Relaxed point defects in MgCd2ZnSe4 (I-4)

Each is one defect in a periodic cell, named by the atoms that it adds and removes. Nearby atoms may have rearranged, and its site needn't be the most stable one. Unless it was free, the lattice is the bulk crystal's, which may come from another functional.

Au in place of one Mg atom (AuCd12Mg5Se24Zn6, charge +1, atomic moments summing to 1.4 μB), loosely relaxed in r2SCAN+rVV10:
48
Lattice="2.973 -8.9191 -5.9215 2.973 8.9191 -5.9215 8.9191 -2.973 5.9215" pbc="T T T"
Cd 5.934 -2.969 -8.872
Se 7.531 -4.521 -7.443
Se 10.276 -1.455 -7.442
Se 4.346 -1.437 -7.432
Se 7.552 1.458 -7.393
Se 4.324 4.524 -7.426
Cd 5.916 -5.96 -5.905
Mg 2.98 -2.983 -5.929
Mg 8.903 -2.983 -5.919
Cd 5.942 0 -5.897
Mg 2.979 2.963 -5.918
Se 7.393 -7.548 -4.406
Se 4.508 -4.326 -4.398
Se 10.479 -4.324 -4.415
Se 7.384 -1.615 -4.399
Se 13.41 -1.583 -4.367
Se 4.486 1.601 -4.377
Se 10.456 1.571 -4.43
Se 7.346 4.346 -4.416
Se 4.517 7.619 -4.348
Cd 8.928 -5.93 -2.976
Zn 5.958 -2.976 -2.957
Zn 11.926 -2.988 -2.967
Cd 2.971 -0.042 -2.971
Cd 8.909 -0.005 -2.97
Zn 5.938 2.97 -2.958
Zn 5.971 -8.852 -2.912
Cd 3.019 -5.9 -2.905
Se 10.562 -1.52 -1.559
Se 10.493 4.376 -1.643
Se 10.52 -7.481 -1.522
Se 7.32 -4.414 -1.525
Se 4.587 -1.531 -1.514
Se 1.322 1.489 -1.507
Se 7.327 1.546 -1.526
Cd 8.938 -8.952 -0.02
Mg 5.96 -5.923 0.008
Cd 8.945 -2.967 -0.046
Cd 2.954 -2.934 -0.012
Mg 5.952 0.016 -0.012
Cd 8.932 2.967 0.013
Au 11.803 5.822 -0.031
Se 10.357 -4.583 1.493
Se 7.493 -1.371 1.487
Se 10.368 1.346 1.538
Zn 8.944 -5.992 2.892
Cd 5.909 -2.938 2.897
Zn 8.872 0 2.955

Au in place of one Mg atom (AuCd12Mg5Se24Zn6, charge +3, atomic moments summing to 1.4 μB), loosely relaxed in r2SCAN+rVV10:
48
Lattice="2.973 -8.9191 -5.9215 2.973 8.9191 -5.9215 8.9191 -2.973 5.9215" pbc="T T T"
Cd 5.904 -3.002 -8.843
Se 10.249 -1.443 -7.462
Se 7.531 -4.537 -7.446
Se 4.339 -1.421 -7.442
Se 7.528 1.44 -7.42
Se 4.333 4.507 -7.429
Au 2.987 -8.885 -5.878
Cd 5.937 -5.944 -5.888
Mg 8.88 -2.973 -5.932
Cd 5.939 -0.004 -5.897
Mg 2.987 2.935 -5.926
Se 7.379 -7.57 -4.411
Se 4.493 -4.332 -4.408
Se 10.446 -4.343 -4.433
Se 7.373 -1.611 -4.393
Se 13.317 -1.604 -4.394
Se 4.511 1.606 -4.364
Se 10.46 1.615 -4.379
Se 7.392 4.345 -4.371
Se 4.474 7.54 -4.382
Zn 5.932 -8.858 -2.955
Cd 8.907 -5.936 -2.982
Zn 5.961 -2.987 -2.968
Zn 11.86 -3.028 -2.968
Cd 3.015 -0.053 -2.984
Cd 8.911 -0.01 -2.977
Zn 5.963 2.968 -2.952
Cd 3.007 -5.918 -2.943
Se 10.549 -1.53 -1.562
Se 10.52 -7.491 -1.536
Se 7.315 -4.417 -1.531
Se 4.593 -1.547 -1.506
Se 1.331 1.502 -1.536
Se 7.356 1.558 -1.517
Se 10.572 4.443 -1.513
Cd 8.88 -8.894 -0.052
Cd 8.94 -2.977 -0.052
Mg 5.955 -5.938 -0.015
Mg 11.888 -5.947 -0.021
Cd 2.997 -2.994 -0.024
Mg 5.964 0.013 -0.022
Cd 8.938 2.966 0.039
Se 10.362 -4.562 1.506
Se 7.497 -1.384 1.489
Se 10.377 1.335 1.531
Zn 8.986 -5.957 2.921
Cd 5.941 -2.922 2.934
Zn 8.863 0.013 2.911

Au in place of one Mg atom (AuCd12Mg5Se24Zn6, charge -1), loosely relaxed in r2SCAN+rVV10:
48
Lattice="2.973 -8.9191 -5.9215 2.973 8.9191 -5.9215 8.9191 -2.973 5.9215" pbc="T T T"
Cd 5.939 -2.982 -8.86
Cd 5.89 2.92 -8.914
Se 7.569 1.442 -7.455
Se 4.334 4.504 -7.456
Se 7.579 -4.507 -7.423
Se 4.323 -1.443 -7.428
Se 10.32 -1.443 -7.412
Cd 5.933 -5.947 -5.93
Mg 2.972 -2.982 -5.916
Mg 8.944 -2.975 -5.914
Cd 11.976 -0.089 -5.853
Cd 5.966 -0.006 -5.945
Mg 2.974 2.995 -5.92
Cd 5.929 5.939 -5.922
Se 7.387 -7.553 -4.405
Se 4.491 -4.352 -4.388
Se 10.464 -4.332 -4.383
Se 13.422 -1.709 -4.44
Se 7.388 -1.619 -4.4
Se 4.519 1.608 -4.429
Se 10.461 1.568 -4.439
Se 7.393 4.311 -4.427
Se 4.582 7.473 -4.298
Cd 8.925 -5.948 -2.964
Zn 5.923 -2.972 -2.961
Zn 11.937 -2.916 -2.984
Cd 2.953 0.016 -2.972
Cd 8.918 0.008 -2.963
Zn 5.942 2.977 -2.972
Zn 11.853 2.957 -2.974
Cd 8.908 5.937 -2.974
Zn 5.983 -8.936 -2.942
Se 1.407 1.61 -1.597
Se 10.5 4.397 -1.589
Se 10.512 -7.481 -1.505
Se 7.308 -4.409 -1.523
Se 4.565 -1.529 -1.527
Se 10.528 -1.522 -1.514
Se 7.3 1.53 -1.523
Au 0.31 -0.213 -0.167
Mg 5.96 -5.964 -0.009
Cd 8.921 -2.968 0.002
Mg 5.932 0 -0.009
Cd 8.931 3.017 -0.039
Se 10.351 -4.594 1.515
Se 7.468 -1.354 1.506
Se 10.351 1.395 1.499
Zn 8.908 0.03 2.946

Au in place of one Mg atom (AuCd12Mg5Se24Zn6, atomic moments summing to 0.7 μB), loosely relaxed in r2SCAN+rVV10:
48
Lattice="2.973 -8.9191 -5.9215 2.973 8.9191 -5.9215 8.9191 -2.973 5.9215" pbc="T T T"
Cd 5.94 -2.938 -8.897
Cd 5.944 2.95 -8.849
Se 7.556 -4.488 -7.469
Se 4.323 4.528 -7.451
Se 4.323 -1.473 -7.405
Se 10.287 -1.456 -7.426
Se 7.575 1.441 -7.416
Cd 5.964 -5.968 -5.949
Mg 2.978 -3.027 -5.901
Mg 8.92 -2.992 -5.914
Cd 11.927 -0.068 -5.888
Cd 5.963 -0.023 -5.934
Mg 8.926 2.98 -5.904
Se 7.409 -7.563 -4.41
Se 4.512 -4.393 -4.396
Se 10.439 -4.371 -4.394
Se 7.385 -1.631 -4.4
Se 4.536 1.623 -4.449
Se 10.463 1.583 -4.406
Se 7.356 4.373 -4.439
Se 4.505 7.634 -4.365
Se 13.309 -1.681 -4.293
Zn 5.956 -3.02 -2.97
Cd 3.043 -0.036 -3.042
Cd 8.898 0 -2.966
Zn 5.946 2.993 -2.988
Zn 5.983 -8.892 -2.936
Cd 8.943 -5.994 -2.937
Zn 11.833 -3.031 -2.9
Se 1.467 1.499 -1.601
Se 10.491 4.439 -1.559
Se 10.55 -7.545 -1.5
Se 7.328 -4.441 -1.517
Se 4.606 -1.552 -1.536
Se 10.512 -1.518 -1.509
Se 7.303 1.551 -1.536
Au 11.891 -11.792 -0.024
Cd 8.918 -2.981 0
Cd 2.926 -2.91 -0.02
Mg 5.957 -0.001 -0.022
Mg 11.891 0.019 -0.004
Cd 8.934 2.993 -0.026
Se 10.363 -4.604 1.501
Se 7.481 -1.364 1.506
Se 10.362 1.378 1.518
Cd 5.926 -2.963 2.93
Zn 8.948 -0.033 2.947
Zn 8.895 -5.92 2.951

Au in place of one Mg atom (AuCd12Mg5Se24Zn6, charge +2, atomic moments summing to 2.2 μB), loosely relaxed in r2SCAN+rVV10:
48
Lattice="2.973 -8.9191 -5.9215 2.973 8.9191 -5.9215 8.9191 -2.973 5.9215" pbc="T T T"
Cd 5.907 -3 -8.851
Se 10.249 -1.45 -7.457
Se 7.533 -4.532 -7.446
Se 4.339 -1.427 -7.446
Se 7.532 1.444 -7.427
Se 4.337 4.506 -7.434
Au 2.984 -8.888 -5.887
Cd 5.941 -5.949 -5.885
Mg 8.885 -2.98 -5.923
Cd 5.941 -0.005 -5.902
Mg 2.986 2.947 -5.921
Se 7.38 -7.578 -4.414
Se 4.495 -4.333 -4.412
Se 10.447 -4.344 -4.426
Se 7.378 -1.612 -4.399
Se 13.298 -1.594 -4.4
Se 4.515 1.612 -4.377
Se 10.457 1.63 -4.377
Se 7.393 4.343 -4.375
Se 4.496 7.526 -4.393
Zn 5.933 -8.871 -2.95
Cd 3 -5.925 -2.951
Cd 8.905 -5.945 -2.98
Zn 5.962 -2.987 -2.967
Zn 11.856 -3.019 -2.955
Cd 3.016 -0.048 -2.993
Cd 8.912 -0.007 -2.978
Zn 5.961 2.969 -2.945
Se 10.545 -1.521 -1.553
Se 10.514 -7.484 -1.529
Se 7.311 -4.425 -1.533
Se 4.601 -1.538 -1.518
Se 1.35 1.505 -1.542
Se 7.351 1.551 -1.516
Se 10.56 4.44 -1.516
Cd 8.932 -2.977 -0.054
Cd 8.867 -8.889 -0.043
Mg 5.95 -5.937 -0.008
Mg 11.89 -5.949 -0.018
Cd 3.01 -2.991 -0.031
Mg 5.967 0.009 -0.015
Cd 8.932 2.962 0.043
Se 10.365 -4.564 1.496
Se 7.5 -1.38 1.492
Se 10.372 1.331 1.532
Zn 8.985 -5.946 2.932
Cd 5.939 -2.922 2.934
Zn 8.864 0.011 2.939
